Relaxed point defects in Li2Mg3Ge2Se8 (P-4)

Each is one defect in a periodic cell, named by the atoms that it adds and removes. Nearby atoms may have rearranged, and its site needn't be the most stable one. Unless it was free, the lattice is the bulk crystal's, which may come from another functional.

One Se vacancy (Ge8Li8Mg12Se31, charge +2), relaxed in r2SCAN:
59
Lattice="11.4129 0 0 0 11.4129 0 0 0 11.5641" pbc="T T T"
Li 5.631 5.624 0.024
Se 7.189 7.08 1.385
Se 7.246 1.294 1.517
Se 9.836 4.413 1.481
Se 1.547 6.959 1.463
Se 4.167 10.076 1.507
Se 10.021 10.139 1.522
Se 4.146 4.205 1.573
Ge 2.809 5.615 2.94
Ge 8.493 5.793 2.858
Mg 0.004 8.448 2.88
Ge 8.543 11.339 2.94
Mg 5.776 2.799 3.001
Mg 5.704 8.441 2.951
Ge 3.217 11.018 3.356
Mg 10.729 3.381 3.585
Se 1.58 4.233 4.448
Se 7.38 4.327 4.364
Se 4.043 7.046 4.385
Se 9.759 7.148 4.36
Se 7.313 9.897 4.36
Se 9.666 1.294 4.526
Se 4.055 1.389 4.525
Se 1.58 9.905 4.465
Mg 5.738 5.708 5.812
Mg 0.058 5.836 5.823
Mg 0.003 0.019 5.889
Mg 5.842 11.358 5.878
Se 10.017 4.107 7.046
Se 1.472 1.66 7.143
Se 7.188 1.699 7.13
Se 4.288 4.043 7.109
Se 7.169 7.365 7.143
Se 1.484 7.455 7.147
Se 4.331 9.756 7.154
Se 9.988 9.762 7.172
Ge 0.014 2.898 8.539
Mg 2.901 5.752 8.525
Mg 8.562 0.022 8.58
Ge 5.726 2.866 8.595
Mg 8.573 5.715 8.572
Ge 5.748 8.543 8.633
Ge 0.012 8.579 8.64
Mg 2.889 11.4 8.564
Se 4.401 1.498 10.026
Se 10.056 1.623 9.991
Se 7.026 4.216 10.032
Se 1.304 4.28 9.957
Se 10.095 7.231 10.05
Se 4.398 7.215 10.058
Se 1.365 9.927 10.064
Se 7.056 9.917 10.054
Li 2.984 3.085 11.255
Li 11.228 11.368 11.309
Li 5.752 0.034 11.542
Li 8.506 2.872 11.547
Li 11.394 5.695 11.54
Li 2.813 8.491 11.516
Li 8.627 8.635 11.546

One Se vacancy (Ge8Li8Mg12Se31, charge -2), loosely relaxed in r2SCAN:
59
Lattice="11.4129 0 0 0 11.4129 0 0 0 11.5641" pbc="T T T"
Li 2.997 8.689 0.031
Se 7.263 1.335 1.431
Se 4.131 4.243 1.446
Se 1.533 6.991 1.388
Se 9.941 10.092 1.426
Se 7.103 7.125 1.549
Se 4.299 10.068 1.584
Se 9.877 4.354 1.654
Ge 2.699 0.242 2.631
Ge 2.787 5.623 2.864
Ge 8.507 5.833 2.885
Mg 0.094 8.595 2.9
Ge 8.525 11.35 2.868
Mg 5.712 2.787 2.953
Mg 5.591 8.576 3.085
Mg 10.494 3.517 3.977
Se 1.712 10 4.268
Se 4.114 1.44 4.36
Se 1.554 4.254 4.384
Se 7.387 4.311 4.359
Se 3.999 6.992 4.385
Se 9.84 7.162 4.36
Se 7.351 9.958 4.386
Se 9.748 1.204 4.452
Mg 5.735 0.071 5.72
Mg 5.638 5.609 5.806
Mg 0.072 11.204 5.76
Mg 0.219 5.926 5.863
Se 1.46 1.588 7.037
Se 10.126 4.087 6.97
Se 7.158 1.667 7.129
Se 7.11 7.299 7.053
Se 4.349 9.769 7.082
Se 4.257 4.036 7.214
Se 10.028 9.719 7.157
Se 1.528 7.397 7.328
Mg 8.604 11.379 8.425
Ge 0.064 2.789 8.517
Mg 8.552 5.656 8.467
Mg 2.917 11.409 8.541
Mg 2.888 5.709 8.625
Ge 5.75 8.55 8.57
Ge 5.731 2.825 8.712
Ge 0.009 8.615 8.994
Se 10.047 1.559 9.946
Se 1.336 4.095 10.037
Se 7.145 4.258 10.046
Se 7.102 9.903 9.962
Se 4.347 1.401 10.092
Se 4.431 7.252 10.054
Se 9.828 6.882 10.176
Se 1.647 10.315 10.344
Li 11.397 0.16 11.535
Li 2.794 2.659 11.526
Li 8.617 2.929 11.536
Li 5.738 5.686 11.539
Li 8.521 8.482 11.505
Li 5.699 11.292 11.544
Li 11.34 5.575 11.56

One Se vacancy (Ge8Li8Mg12Se31, charge +1, atomic moments summing to 0.6 μB), relaxed in r2SCAN:
59
Lattice="11.4129 0 0 0 11.4129 0 0 0 11.5641" pbc="T T T"
Li 5.656 5.638 0.026
Li 2.882 8.541 0.005
Li 8.612 8.609 0
Li 5.728 11.39 0.005
Se 7.155 7.108 1.436
Se 7.256 1.301 1.507
Se 9.827 4.431 1.497
Se 1.538 6.982 1.472
Se 4.189 10.085 1.48
Se 10.009 10.113 1.522
Se 4.157 4.232 1.554
Ge 2.804 5.623 2.93
Ge 8.483 5.817 2.875
Ge 8.537 11.335 2.933
Mg 5.742 2.777 3.017
Mg 0.06 8.518 2.956
Mg 5.617 8.536 2.958
Ge 2.882 11.388 2.994
Mg 10.687 3.392 3.62
Se 1.566 4.232 4.432
Se 7.393 4.314 4.363
Se 4.034 7.033 4.397
Se 9.78 7.147 4.371
Se 1.682 9.915 4.437
Se 7.327 9.891 4.366
Se 9.695 1.26 4.522
Se 4.109 1.402 4.48
Mg 5.736 5.691 5.803
Mg 0.073 5.828 5.829
Mg 0.059 11.337 5.814
Mg 5.779 11.373 5.79
Se 1.469 1.622 7.124
Se 7.162 1.668 7.137
Se 4.287 4.058 7.141
Se 10.032 4.093 7.059
Se 7.17 7.339 7.149
Se 4.344 9.739 7.148
Se 1.482 7.434 7.181
Se 10 9.759 7.187
Ge 0.033 2.858 8.538
Mg 8.564 0.016 8.576
Ge 5.72 2.852 8.601
Mg 2.908 5.746 8.564
Mg 8.576 5.697 8.578
Ge 5.757 8.542 8.636
Mg 2.9 11.38 8.554
Ge 0.008 8.572 8.659
Se 4.406 1.477 10.031
Se 10.072 1.595 10.002
Se 1.313 4.241 9.976
Se 7.039 4.196 10.042
Se 4.407 7.218 10.068
Se 10.092 7.209 10.064
Se 1.378 9.91 10.073
Se 7.076 9.909 10.052
Li 2.976 3.031 11.299
Li 11.27 11.365 11.356
Li 8.53 2.865 11.558
Li 11.41 5.687 11.556

One Li vacancy (Ge8Li7Mg12Se32, charge -1), relaxed in r2SCAN:
59
Lattice="11.4129 0 0 0 11.4129 0 0 0 11.5641" pbc="T T T"
Li 5.701 0.004 0.005
Li 2.786 2.821 0.03
Li 8.617 8.606 0.029
Se 1.473 1.2 1.432
Se 9.954 10.197 1.445
Se 7.216 1.339 1.499
Se 9.915 4.35 1.485
Se 4.182 4.362 1.484
Se 7.242 7.042 1.479
Se 1.516 7.059 1.48
Se 4.214 10.066 1.514
Ge 2.84 0.014 2.912
Mg 0.024 2.762 2.899
Ge 2.832 5.701 2.907
Ge 8.583 5.7 2.906
Mg 11.402 8.64 2.906
Ge 8.574 11.389 2.907
Mg 5.707 2.848 2.952
Mg 5.72 8.554 2.958
Se 4.078 1.424 4.397
Se 9.764 1.417 4.399
Se 1.612 4.271 4.359
Se 7.345 4.299 4.38
Se 4.065 7.109 4.38
Se 9.794 7.14 4.359
Se 1.653 9.991 4.408
Se 7.335 9.991 4.399
Mg 0.003 0.004 5.78
Mg 5.708 0.003 5.793
Mg 0.002 5.711 5.767
Mg 5.709 5.707 5.779
Se 9.992 9.76 7.145
Se 1.428 1.649 7.155
Se 7.146 1.614 7.202
Se 4.3 4.066 7.171
Se 9.991 4.076 7.153
Se 1.426 7.334 7.165
Se 7.115 7.342 7.182
Se 4.27 9.797 7.194
Ge 5.707 2.833 8.646
Ge 11.397 2.841 8.642
Mg 2.858 5.714 8.606
Mg 8.563 5.696 8.604
Ge 0.016 8.575 8.646
Ge 5.706 8.583 8.647
Mg 8.646 0.014 8.653
Mg 2.77 11.395 8.66
Se 1.341 4.207 10.047
Se 4.351 1.516 10.073
Se 10.201 1.473 10.109
Se 7.046 4.174 10.074
Se 10.065 7.214 10.05
Se 4.36 7.251 10.077
Se 7.059 9.905 10.072
Se 1.201 9.952 10.118
Li 8.604 2.797 11.529
Li 11.41 5.713 11.548
Li 2.807 8.638 11.535
Li 5.701 5.711 11.557

One Mg vacancy (Ge8Li8Mg11Se32, charge -2), relaxed in r2SCAN:
59
Lattice="11.4129 0 0 0 11.4129 0 0 0 11.5641" pbc="T T T"
Li 2.832 8.554 0.007
Li 8.564 8.593 0.008
Li 0.02 0.057 0.089
Li 2.802 2.851 0.105
Li 8.59 2.89 0.1
Li 11.36 5.672 0.081
Se 7.206 1.294 1.503
Se 4.215 4.415 1.507
Se 1.527 7.036 1.513
Se 7.227 7.058 1.451
Se 4.199 10.053 1.459
Se 9.889 10.081 1.527
Se 1.479 1.38 1.587
Se 9.946 4.318 1.587
Ge 2.82 0.017 2.854
Mg 5.703 2.85 2.945
Ge 8.596 5.672 2.851
Mg 5.713 8.554 2.898
Ge 8.552 0 3.004
Ge 2.852 5.701 3
Mg -0.001 8.554 2.964
Se 4.096 1.377 4.368
Se 9.649 1.424 4.443
Se 1.762 4.269 4.431
Se 7.307 4.326 4.365
Se 9.768 7.111 4.382
Se 4.107 7.205 4.38
Se 7.302 9.912 4.385
Se 1.639 10 4.382
Mg 11.383 0.068 5.661
Mg 0.038 5.637 5.653
Mg 5.678 5.724 5.744
Mg 5.729 11.394 5.744
Se 4.284 4.053 7.149
Se 1.39 7.312 7.15
Se 10.023 9.795 7.137
Se 1.411 1.622 7.172
Se 7.122 1.644 7.158
Se 10.005 4.077 7.156
Se 7.123 7.319 7.185
Se 4.28 9.802 7.181
Mg 2.831 0.011 8.637
Mg 8.589 0.015 8.562
Ge 5.702 2.853 8.642
Ge 11.408 2.852 8.633
Mg 2.826 5.681 8.566
Mg 8.582 5.692 8.619
Ge 5.7 8.562 8.626
Ge 11.411 8.559 8.616
Se 4.349 7.216 10.037
Se 7.046 9.916 10.034
Se 4.339 1.547 10.089
Se 10.064 1.524 10.069
Se 1.326 4.193 10.069
Se 7.057 4.18 10.076
Se 10.081 7.23 10.073
Se 1.305 9.905 10.08
Li 5.686 0.005 11.558
Li 5.708 5.72 11.555

One Mg vacancy (Ge8Li8Mg11Se32, charge -1, atomic moments summing to 0.6 μB), relaxed in r2SCAN:
59
Lattice="11.4129 0 0 0 11.4129 0 0 0 11.5641" pbc="T T T"
Li 8.58 8.596 0
Li 0.046 0.095 0.092
Li 2.79 2.817 0.096
Li 8.606 2.879 0.097
Li 11.367 5.647 0.07
Se 7.207 1.294 1.486
Se 4.235 4.387 1.474
Se 1.514 7.032 1.498
Se 7.244 7.05 1.463
Se 4.166 10.08 1.471
Se 9.914 10.093 1.52
Se 1.447 1.437 1.704
Se 9.955 4.321 1.668
Ge 2.821 0.028 2.907
Ge 2.879 5.701 2.919
Ge 8.576 5.7 2.918
Mg 5.679 8.544 2.893
Mg 5.72 2.843 2.954
Mg 0.009 8.565 2.979
Ge 8.537 11.393 2.972
Se 1.658 4.231 4.279
Se 4.107 1.395 4.398
Se 9.645 1.427 4.414
Se 7.306 4.322 4.396
Se 9.78 7.13 4.411
Se 4.057 7.165 4.383
Se 7.299 9.901 4.366
Se 1.645 9.995 4.411
Mg 11.384 0.064 5.675
Mg 0.035 5.651 5.691
Mg 5.692 5.745 5.76
Mg 5.731 11.376 5.752
Se 4.281 4.092 7.148
Se 10.007 4.064 7.141
Se 10.014 9.795 7.144
Se 1.414 1.63 7.157
Se 7.121 1.637 7.152
Se 1.412 7.317 7.159
Se 7.133 7.342 7.177
Se 4.285 9.771 7.164
Mg 8.584 0.014 8.582
Ge 5.694 2.845 8.623
Ge 0.002 2.855 8.627
Mg 2.838 5.699 8.609
Mg 8.582 5.693 8.587
Ge 5.71 8.565 8.632
Ge 11.407 8.558 8.619
Mg 2.834 11.407 8.596
Se 7.058 4.176 10.047
Se 7.045 9.919 10.049
Se 4.337 1.532 10.058
Se 10.076 1.531 10.068
Se 1.331 4.185 10.073
Se 4.37 7.225 10.058
Se 10.076 7.217 10.066
Se 1.31 9.907 10.07
Li 5.675 0.002 11.549
Li 5.731 5.717 11.541
Li 2.831 8.56 11.558

One Ge vacancy (Ge7Li8Mg12Se32, charge -4), relaxed in r2SCAN:
59
Lattice="11.4129 0 0 0 11.4129 0 0 0 11.5641" pbc="T T T"
Se 7.217 7.048 1.445
Se 1.501 1.341 1.483
Se 7.199 1.32 1.525
Se 4.222 4.385 1.531
Se 9.918 4.361 1.47
Se 1.536 7.084 1.531
Se 9.885 10.031 1.541
Se 4.198 10.076 1.472
Ge 2.827 0.005 2.909
Ge 2.852 5.711 2.946
Ge 8.577 5.7 2.888
Mg 5.714 8.558 2.931
Mg 5.707 2.848 2.951
Mg 11.41 2.858 3.007
Mg 0.007 8.559 2.973
Ge 8.557 11.409 2.953
Se 7.31 4.306 4.34
Se 9.759 7.158 4.347
Se 4.075 1.423 4.353
Se 9.761 1.402 4.435
Se 1.625 4.339 4.426
Se 4.126 7.126 4.404
Se 1.623 9.99 4.365
Se 7.266 10.013 4.412
Mg 5.637 0.025 5.847
Mg 5.756 5.701 5.838
Mg 0.106 0.062 5.905
Mg 11.289 5.693 5.877
Se 9.937 4.061 7.013
Se 1.495 1.648 7.053
Se 9.984 9.768 7.148
Se 7.111 1.613 7.193
Se 4.3 4.083 7.17
Se 7.163 7.308 7.22
Se 1.422 7.351 7.16
Se 4.243 9.825 7.234
Mg 2.687 0.161 8.543
Mg 8.711 5.542 8.502
Ge 5.703 2.855 8.649
Ge 5.705 8.562 8.625
Ge 11.41 8.564 8.621
Mg 8.686 0.089 8.726
Mg 2.726 5.615 8.711
Se 4.36 7.213 10.03
Se 7.054 9.899 10.039
Se 4.371 1.521 10.086
Se 7.051 4.189 10.071
Se 10.075 7.22 10.052
Se 1.33 9.883 10.075
Se 10.047 1.456 10.154
Se 1.389 4.247 10.156
Li 5.735 0.004 11.524
Li 11.291 0.008 11.524
Li 8.588 2.724 11.499
Li 2.823 2.978 11.515
Li 0.119 5.701 11.503
Li 5.673 5.7 11.514
Li 2.853 8.538 11.519
Li 8.572 8.585 11.514

One Ge vacancy (Ge7Li8Mg12Se32, charge -3, atomic moments summing to 0.6 μB), relaxed in r2SCAN:
59
Lattice="11.4129 0 0 0 11.4129 0 0 0 11.5641" pbc="T T T"
Se 1.501 1.326 1.487
Se 7.225 1.345 1.507
Se 4.204 4.362 1.512
Se 9.915 4.378 1.484
Se 7.208 7.036 1.459
Se 1.541 7.09 1.538
Se 9.879 10.037 1.537
Se 4.209 10.086 1.476
Ge 2.841 0.006 2.913
Ge 8.554 0.001 2.945
Ge 2.855 5.701 2.937
Ge 8.562 5.698 2.904
Mg 5.71 8.557 2.938
Mg 5.711 2.849 2.96
Mg 11.41 2.857 2.987
Mg 0.006 8.568 2.98
Se 4.067 1.426 4.38
Se 9.776 1.395 4.42
Se 1.612 4.337 4.413
Se 7.323 4.297 4.379
Se 4.111 7.117 4.397
Se 9.745 7.163 4.354
Se 1.649 9.983 4.376
Se 7.281 10.013 4.403
Mg 5.666 0.02 5.84
Mg 5.724 5.699 5.837
Mg 11.308 5.721 5.844
Mg 0.091 0.027 5.862
Se 10.039 4.063 7.088
Se 1.429 7.362 7.148
Se 9.988 9.747 7.129
Se 7.126 1.627 7.186
Se 1.333 1.652 7.181
Se 4.276 4.068 7.177
Se 7.14 7.319 7.208
Se 4.259 9.809 7.216
Mg 8.702 5.573 8.516
Mg 2.69 0.119 8.56
Ge 5.703 2.852 8.644
Ge 5.709 8.568 8.637
Ge 11.408 8.555 8.619
Mg 8.715 0.08 8.675
Mg 2.714 5.631 8.683
Se 4.372 7.201 10.032
Se 7.056 9.931 10.03
Se 10.149 1.44 10.094
Se 4.353 1.526 10.072
Se 7.066 4.173 10.062
Se 10.051 7.241 10.053
Se 1.34 9.854 10.077
Se 1.316 4.301 10.161
Li 5.726 0.024 11.527
Li 8.658 2.732 11.464
Li 2.774 2.952 11.492
Li 5.69 5.681 11.517
Li 0.065 5.765 11.543
Li 2.874 8.533 11.529
Li 8.545 8.591 11.523
Li 11.323 11.38 11.533

One interstitial Se atom (Ge8Li8Mg12Se33, charge -2), relaxed in r2SCAN:
61
Lattice="11.4129 0 0 0 11.4129 0 0 0 11.5641" pbc="T T T"
Se 7.134 1.286 1.429
Se 4.155 4.388 1.393
Se 1.4 7.017 1.363
Se 9.822 10.044 1.41
Se 1.452 1.326 1.474
Se 4.135 10.021 1.504
Se 9.91 4.331 1.572
Se 7.162 7.121 1.609
Ge 2.775 5.711 2.806
Mg 5.652 2.868 2.89
Ge 8.508 5.69 2.928
Mg 11.336 8.533 2.879
Ge 2.793 11.393 2.885
Ge 8.475 11.379 2.864
Mg 11.386 2.809 2.989
Mg 5.642 8.588 3.021
Se 4.024 1.401 4.332
Se 9.681 1.4 4.329
Se 1.603 4.296 4.316
Se 3.918 7.167 4.288
Se 1.53 9.989 4.331
Se 7.237 4.304 4.379
Se 9.753 7.108 4.384
Se 7.314 9.981 4.384
Mg 5.517 5.728 5.712
Mg 11.3 11.403 5.714
Mg 11.401 5.688 5.768
Mg 5.674 11.411 5.772
Se 4.007 4.066 6.804
Se 1.339 1.629 7.027
Se 7.011 7.433 6.993
Se 4.181 9.747 7.025
Se 7.158 1.457 7.101
Se 9.921 4.031 7.054
Se 1.426 7.299 7.121
Se 9.977 9.696 7.052
Mg 8.328 5.642 8.421
Ge 11.361 2.843 8.535
Mg 2.905 5.615 8.486
Ge 5.616 8.591 8.535
Mg 8.561 11.309 8.473
Mg 2.746 11.375 8.457
Ge 11.386 8.507 8.561
Se 5.762 4.365 8.671
Ge 6.389 2.119 9.415
Se 9.964 7.168 9.863
Se 4.098 1.287 10.044
Se 10.081 1.454 9.956
Se 1.277 4.185 9.971
Se 4.268 7.312 9.995
Se 1.273 9.902 9.964
Se 6.98 9.879 9.987
Se 7.674 4.729 10.616
Li 11.214 5.652 11.419
Li 2.799 2.803 11.464
Li 5.715 5.837 11.514
Li 8.473 8.439 11.455
Li 2.76 8.619 11.5
Li 5.538 11.349 11.486
Li 11.391 11.39 11.505
Li 8.605 2.734 11.55

One interstitial Se atom (Ge8Li8Mg12Se33, charge -1, atomic moments summing to 0.6 μB), loosely relaxed in r2SCAN:
61
Lattice="11.4129 0 0 0 11.4129 0 0 0 11.5641" pbc="T T T"
Li 8.802 2.691 0.174
Se 4.153 4.387 1.425
Se 1.422 7.047 1.372
Se 9.846 10.063 1.443
Se 1.455 1.32 1.489
Se 7.175 1.31 1.463
Se 7.217 7.03 1.466
Se 4.133 10.047 1.466
Se 9.977 4.366 1.572
Ge 2.796 5.755 2.809
Mg 5.654 2.868 2.913
Ge 8.532 5.689 2.91
Mg 11.356 8.541 2.902
Mg 5.697 8.565 2.868
Ge 2.807 11.385 2.893
Ge 8.494 11.376 2.894
Mg 11.395 2.793 3.007
Se 3.978 7.235 4.234
Se 4.031 1.393 4.344
Se 1.576 4.352 4.305
Se 1.562 9.978 4.349
Se 9.694 1.39 4.371
Se 7.257 4.317 4.372
Se 9.723 7.135 4.375
Se 7.292 9.954 4.353
Mg 5.555 5.793 5.662
Mg 11.33 11.376 5.743
Mg 11.364 5.717 5.773
Mg 5.674 11.391 5.764
Se 3.778 4.193 6.538
Se 7.201 1.488 7.082
Se 1.357 1.595 7.087
Se 9.931 4.034 7.084
Se 1.39 7.327 7.136
Se 7.046 7.418 7.065
Se 9.941 9.69 7.065
Se 4.199 9.772 7.092
Se 5.398 4.394 8.336
Mg 8.337 5.608 8.508
Mg 2.87 5.666 8.493
Mg 8.57 11.313 8.505
Ge 11.368 2.834 8.556
Ge 11.338 8.498 8.571
Ge 5.639 8.598 8.576
Mg 2.754 11.362 8.554
Ge 6.21 2.313 9.203
Se 9.956 7.143 9.923
Se 10.082 1.442 9.976
Se 1.311 4.176 9.965
Se 4.294 7.31 10.033
Se 1.228 9.861 10.002
Se 7.006 9.898 10.019
Se 4.154 1.306 10.153
Se 7.455 4.248 10.47
Li 11.308 5.669 11.432
Li 2.784 2.837 11.524
Li 5.699 5.715 11.459
Li 8.535 8.511 11.476
Li 2.768 8.615 11.507
Li 11.395 11.393 11.527
Li 5.625 11.353 11.553

One interstitial Li atom (Ge8Li9Mg12Se32, charge +1), relaxed in r2SCAN:
61
Lattice="11.4129 0 0 0 11.4129 0 0 0 11.5641" pbc="T T T"
Li 11.402 0.011 0.001
Li 5.702 5.703 0.003
Li 2.849 8.568 0.002
Li 8.555 8.569 -0.001
Se 1.512 1.345 1.496
Se 7.252 1.3 1.454
Se 4.205 4.349 1.505
Se 9.882 4.397 1.465
Se 1.533 7.035 1.484
Se 7.207 7.044 1.491
Se 4.189 10.075 1.49
Se 9.926 10.065 1.498
Mg 11.323 2.822 2.907
Mg 5.808 2.87 2.903
Ge 2.881 5.718 2.898
Ge 8.564 5.728 2.916
Ge 2.828 11.389 2.895
Ge 8.557 11.377 2.914
Mg 0.019 8.551 2.962
Mg 5.697 8.556 2.961
Se 4.207 1.348 4.307
Se 1.495 4.355 4.312
Se 9.737 1.409 4.394
Se 7.378 4.291 4.394
Se 4.043 7.12 4.413
Se 9.752 7.164 4.39
Se 1.661 9.997 4.411
Se 7.362 9.953 4.39
Mg 5.772 5.759 5.742
Mg 11.352 11.364 5.743
Li 2.849 2.852 5.776
Mg 11.358 5.773 5.818
Mg 5.759 11.348 5.815
Se 7.123 1.656 7.149
Se 9.996 4.042 7.14
Se 4.354 4.208 7.244
Se 1.413 7.375 7.17
Se 7.167 7.358 7.172
Se 4.292 9.736 7.156
Se 9.956 9.756 7.161
Se 1.354 1.497 7.253
Mg 8.565 0.012 8.599
Mg 8.558 5.688 8.601
Ge 5.735 8.557 8.638
Ge 11.382 8.564 8.64
Ge 5.722 2.824 8.658
Ge 11.393 2.883 8.659
Mg 2.832 5.8 8.657
Mg 2.879 11.314 8.653
Se 4.348 1.513 10.056
Se 10.076 1.533 10.071
Se 1.346 4.202 10.056
Se 7.034 4.18 10.069
Se 10.064 7.209 10.062
Se 4.399 7.253 10.096
Se 1.301 9.875 10.095
Se 7.047 9.919 10.061
Li 5.693 0.002 11.551
Li 2.847 2.862 11.562
Li 8.557 2.863 11.558
Li 0 5.717 11.554

One interstitial Mg atom (Ge8Li8Mg13Se32, charge +2), relaxed in r2SCAN:
61
Lattice="11.4129 0 0 0 11.4129 0 0 0 11.5641" pbc="T T T"
Li 11.401 0.014 0.003
Li 5.702 5.706 0.005
Li 2.842 8.565 0.006
Se 7.261 1.29 1.45
Se 1.503 1.36 1.503
Se 4.214 4.33 1.503
Se 9.878 4.401 1.459
Se 1.541 7.016 1.499
Se 7.205 7.04 1.493
Se 4.183 10.086 1.491
Se 9.932 10.06 1.493
Mg 11.263 2.795 2.892
Mg 5.867 2.898 2.884
Ge 2.938 5.737 2.883
Ge 8.572 5.74 2.915
Ge 2.787 11.366 2.875
Ge 8.567 11.368 2.91
Mg 0.015 8.547 2.96
Mg 5.695 8.555 2.954
Se 4.249 1.327 4.285
Se 1.458 4.378 4.29
Se 9.708 1.413 4.411
Se 7.405 4.296 4.403
Se 4.032 7.142 4.43
Se 9.752 7.176 4.392
Se 7.361 9.945 4.375
Se 1.671 9.981 4.421
Mg 5.798 5.788 5.707
Mg 11.319 11.332 5.706
Mg 2.855 2.852 5.776
Mg 11.324 5.802 5.849
Mg 5.792 11.312 5.843
Se 7.135 1.665 7.128
Se 9.983 4.034 7.135
Se 4.301 9.709 7.15
Se 1.407 7.401 7.151
Se 7.168 7.354 7.17
Se 9.957 9.76 7.172
Se 1.331 1.458 7.268
Se 4.377 4.247 7.272
Mg 8.564 0.014 8.601
Mg 8.552 5.694 8.605
Ge 5.748 8.551 8.646
Ge 11.376 8.561 8.648
Ge 5.745 2.773 8.677
Ge 11.377 2.927 8.681
Mg 2.799 5.861 8.673
Mg 2.906 11.258 8.668
Se 4.331 1.504 10.053
Se 10.089 1.539 10.062
Se 1.358 4.218 10.058
Se 7.016 4.176 10.061
Se 10.061 7.205 10.064
Se 4.402 7.256 10.103
Se 1.293 9.876 10.101
Se 7.045 9.928 10.06
Li 5.693 0.004 11.551
Li 2.843 2.861 11.56
Li 8.554 2.864 11.552
Li 11.409 5.722 11.557
Li 8.55 8.569 11.562

One interstitial Mg atom (Ge8Li8Mg13Se32, charge +1, atomic moments summing to 0.6 μB), relaxed in r2SCAN:
61
Lattice="11.4129 0 0 0 11.4129 0 0 0 11.5641" pbc="T T T"
Li 11.393 0.012 0
Li 5.708 5.704 -0.001
Li 2.843 8.562 0
Se 7.254 1.295 1.461
Se 1.476 1.375 1.485
Se 4.229 4.32 1.492
Se 9.882 4.404 1.466
Se 1.536 7.027 1.491
Se 7.199 7.049 1.491
Se 4.191 10.066 1.475
Se 9.927 10.053 1.49
Mg 11.267 2.795 2.893
Mg 5.864 2.902 2.898
Ge 2.938 5.732 2.87
Ge 8.569 5.745 2.915
Mg 5.688 8.562 2.948
Ge 2.786 11.371 2.866
Ge 8.569 11.369 2.91
Mg 0.019 8.548 2.955
Se 4.275 1.348 4.294
Se 1.453 4.373 4.291
Se 9.717 1.408 4.411
Se 7.399 4.303 4.406
Se 4.039 7.145 4.417
Se 9.764 7.181 4.384
Se 7.352 9.949 4.372
Se 1.654 9.957 4.409
Mg 5.783 5.787 5.713
Mg 11.333 11.319 5.702
Mg 2.865 2.852 5.776
Mg 5.797 11.329 5.849
Mg 11.318 5.797 5.851
Se 7.155 1.646 7.138
Se 9.961 4.058 7.126
Se 4.307 9.715 7.149
Se 1.362 1.427 7.233
Se 7.171 7.343 7.169
Se 1.403 7.393 7.158
Se 9.948 9.771 7.176
Se 4.349 4.274 7.262
Mg 8.564 0.022 8.617
Mg 8.553 5.687 8.607
Ge 5.751 8.548 8.647
Ge 11.372 8.564 8.648
Ge 5.742 2.776 8.686
Ge 11.382 2.923 8.683
Mg 2.791 5.858 8.685
Mg 2.905 11.263 8.662
Se 4.317 1.477 10.069
Se 10.066 1.523 10.08
Se 1.378 4.241 10.08
Se 7.041 4.186 10.077
Se 10.055 7.203 10.065
Se 4.399 7.251 10.102
Se 1.297 9.878 10.099
Se 7.049 9.929 10.063
Li 2.843 2.857 11.56
Li 8.557 2.861 11.562
Li -0.001 5.727 11.557
Li 8.547 8.567 11.558
Li 5.693 11.41 11.556

One interstitial Ge atom (Ge9Li8Mg12Se32, charge +4), relaxed in r2SCAN:
61
Lattice="11.4129 0 0 0 11.4129 0 0 0 11.5641" pbc="T T T"
Li 5.654 5.66 0.004
Se 7.245 1.243 1.45
Se 1.445 1.373 1.514
Se 4.24 4.224 1.523
Se 9.882 4.379 1.463
Se 1.564 6.908 1.528
Se 7.172 6.994 1.477
Se 9.929 10.019 1.476
Se 4.152 10.123 1.52
Ge 2.657 11.318 2.846
Mg 11.146 2.707 2.905
Mg 5.965 2.905 2.901
Ge 3.046 5.705 2.859
Ge 8.566 5.729 2.897
Mg 0.017 8.494 2.929
Mg 5.668 8.524 2.931
Ge 8.55 11.3 2.896
Se 4.178 1.37 4.367
Se 9.634 1.354 4.437
Se 1.498 4.266 4.377
Se 7.46 4.278 4.431
Se 4.013 7.121 4.445
Se 9.766 7.153 4.367
Se 1.669 9.917 4.428
Se 7.32 9.893 4.352
Mg 5.817 5.776 5.642
Mg 11.283 11.266 5.631
Ge 2.837 2.816 5.758
Mg 11.258 5.804 5.902
Mg 5.82 11.239 5.887
Se 7.135 1.641 7.093
Se 9.933 3.994 7.108
Se 1.36 7.437 7.088
Se 4.306 9.61 7.085
Se 1.394 1.496 7.164
Se 4.269 4.144 7.169
Se 7.163 7.289 7.157
Se 9.933 9.774 7.162
Mg 8.563 0 8.604
Mg 8.514 5.656 8.613
Mg 2.719 5.937 8.621
Ge 5.758 8.506 8.625
Ge 11.328 8.545 8.629
Mg 2.944 11.12 8.618
Ge 5.732 2.617 8.685
Ge 11.347 3.025 8.691
Se 4.252 1.423 10.019
Se 10.15 1.534 10.016
Se 6.913 4.122 10.008
Se 1.39 4.244 10.028
Se 10.041 7.172 10.049
Se 7.02 9.91 10.038
Se 4.392 7.206 10.061
Se 1.27 9.859 10.06
Li 2.816 2.83 11.545
Li 8.534 2.849 11.532
Li 11.394 5.701 11.54
Li 8.519 8.537 11.549
Li 5.671 11.396 11.533
Li 2.827 8.534 11.554
Li 11.398 11.393 11.56
